Relaxed crystal structures

Y3NiGe3 (C2/m), relaxed in r2SCAN:
{"group": "C2/m", "cell": {"a": 10.538, "b": 4.219, "c": 13.85, "beta": 110.34}, "sites": [["Y", "4i", 0.0328, 0, 0.3831], ["Y", "4i", 0.0977, 0, 0.9211], ["Y", "4i", 0.2468, 0, 0.2297], ["Ni", "4i", 0.2528, 0, 0.6015], ["Ge", "4i", 0.3553, 0, 0.4562], ["Ge", "4i", 0.3736, 0, 0.9223], ["Ge", "4i", 0.4568, 0, 0.7613]]}

Y2CuGaGe2 (P-6m2), relaxed in r2SCAN:
{"group": "P-6m2", "cell": {"a": 4.128, "c": 8.132}, "sites": [["Y", "2g", 0, 0, 0.2373], ["Cu", "1c", "1/3", "2/3", 0], ["Ge", "1e", "2/3", "1/3", 0], ["Ge", "1d", "1/3", "2/3", 0.5], ["Ga", "1f", "2/3", "1/3", 0.5]]}

Y2Cu2Ge3 (Cmcm), relaxed in r2SCAN:
{"group": "Cmcm", "cell": {"a": 4.044, "b": 31.33, "c": 4.116}, "sites": [["Y", "4c", 0, 0.1711, 0.25], ["Y", "4c", 0, 0.9437, 0.25], ["Cu", "4c", 0, 0.749, 0.25], ["Cu", "4c", 0, 0.5958, 0.25], ["Ge", "4c", 0, 0.2921, 0.25], ["Ge", "4c", 0, 0.3706, 0.25], ["Ge", "4c", 0, 0.5221, 0.25]]}
